Relaxed surfaces of Hf2PtSnLi2RhAl (R3m)

Miller indices refer to the conventional cell with roughly a = 4.5 Å, c = 22.0 Å. A slab's termination, or an adsorbate's site, needn't be the most stable one. Unless it was free, the lattice is the bulk crystal's, which may come from another functional.

A (0001) slab (2 Al, 4 Hf, 4 Li, 2 Pt, 2 Rh and 2 Sn atoms), relaxed in r2SCAN with the first 6 atoms held:
16
Lattice="4.4861 0 0 -2.2431 3.8851 0 0 0 28.793" pbc="T T F"
Al 0 2.59 12.08
Pt 0 0 12.988
Hf 2.243 1.295 13.937
Li 0 2.59 14.856
Sn 0 0 15.826
Rh 2.243 1.295 16.766
Li 0 0 7.402
Sn 2.243 1.295 8.597
Rh 0 2.59 9.446
Hf 0 0 10.286
Li 2.243 1.295 11.271
Hf 0 2.59 17.666
Li 0 0 18.546
Al 2.243 1.295 19.516
Pt 0 2.59 20.347
Hf 0 0 21.244

A (11-20) slab (5 Al, 10 Hf, 10 Li, 5 Pt, 5 Rh and 5 Sn atoms), relaxed in r2SCAN with the first 8 atoms held:
40
Lattice="7.7702 0 0 2.5901 7.3556 0 0 0 23.9723" pbc="T T F"
Li 5.18 0.912 11.986
Al 2.59 1.773 11.986
Pt 7.77 2.68 11.986
Hf 5.18 3.629 11.986
Li 2.59 4.548 11.986
Sn 7.77 5.518 11.986
Rh 5.18 6.458 11.986
Hf 2.59 7.348 11.986
Li 1.716 3.797 6.01
Li 4.574 0.579 6.217
Sn 7.731 5.462 7.359
Al 2.461 1.71 7.572
Hf 5.076 3.558 7.569
Hf 10.268 7.263 7.579
Pt 7.662 2.601 7.71
Rh 5.14 6.436 7.665
Hf 3.919 0.004 9.652
Hf 1.343 3.68 9.655
Li 6.505 4.556 9.729
Li 1.283 0.926 9.801
Al 6.447 1.759 9.765
Pt 3.904 2.689 9.788
Sn 3.869 5.502 9.767
Rh 9.09 6.48 9.755
Li 1.283 0.926 14.171
Al 6.447 1.759 14.207
Pt 3.904 2.689 14.185
Li 6.505 4.556 14.243
Sn 3.869 5.502 14.205
Rh 9.09 6.48 14.217
Hf 3.919 0.004 14.32
Hf 1.343 3.68 14.318
Pt 7.662 2.601 16.263
Rh 5.14 6.436 16.307
Al 2.461 1.71 16.4
Hf 5.076 3.558 16.404
Hf 10.268 7.263 16.393
Sn 7.731 5.462 16.613
Li 4.574 0.579 17.756
Li 1.716 3.797 17.963

A (01-12) slab (3 Al, 6 Hf, 6 Li, 3 Pt, 3 Rh and 3 Sn atoms), relaxed in r2SCAN with the first 8 atoms held:
24
Lattice="4.4861 0 0 0 7.7983 0 0 0 25.0913" pbc="T T F"
Hf 2.243 1.273 11.165
Hf 0 5.211 11.178
Rh 2.243 3.941 12.104
Pt 0 7.746 12.071
Sn 0 2.624 13.013
Al 2.243 6.459 12.991
Li 2.243 1.279 13.913
Li 0 5.218 13.927
Hf 0 2.55 7.569
Hf 2.243 6.497 7.559
Pt 2.243 1.221 8.446
Rh 0 5.25 8.486
Al 0 7.759 9.245
Sn 2.243 3.907 9.279
Li 0 2.573 10.292
Li 2.243 6.51 10.297
Hf 2.243 3.904 14.868
Hf 0 7.798 14.89
Pt 2.243 6.43 15.706
Rh 0 2.69 15.797
Al 0 5.191 16.389
Sn 2.243 1.32 16.612
Li 2.243 3.917 17.676
Li 0 0.046 17.759

A (01-15) slab (4 Al, 8 Hf, 8 Li, 4 Pt, 4 Rh and 4 Sn atoms), relaxed in r2SCAN with the first 12 atoms held:
32
Lattice="4.4861 0 0 2.2431 9.7997 0 0 0 26.3002" pbc="T T F"
Sn 4.486 4.142 11.151
Li 2.243 2.558 11.482
Hf 4.486 1.013 11.847
Pt 4.486 9.244 12.192
Al 2.243 7.707 12.564
Li 4.486 6.206 12.968
Hf 2.243 4.66 13.332
Rh 4.486 3.136 13.716
Sn 2.243 1.574 14.067
Li 2.243 9.79 14.398
Hf 4.486 8.245 14.763
Pt 2.243 6.677 15.108
Li 4.486 5.391 7.19
Hf 4.486 0.026 7.633
Sn 2.243 6.657 8.11
Rh 4.486 8.399 8.089
Hf 2.243 3.665 8.973
Pt 4.486 2.032 9.326
Al 2.243 0.559 9.638
Li 2.243 8.723 10.106
Hf 4.486 7.169 10.358
Rh 2.243 5.683 10.839
Al 4.486 5.229 15.473
Li 2.243 3.717 15.762
Hf 4.486 2.083 16.261
Rh 2.243 0.636 16.647
Sn 2.243 8.792 17.049
Hf 2.243 5.789 17.609
Pt 4.486 4.202 17.788
Al 2.243 2.844 18.13
Li 4.486 8.3 18.477
Li 4.486 1.208 18.927
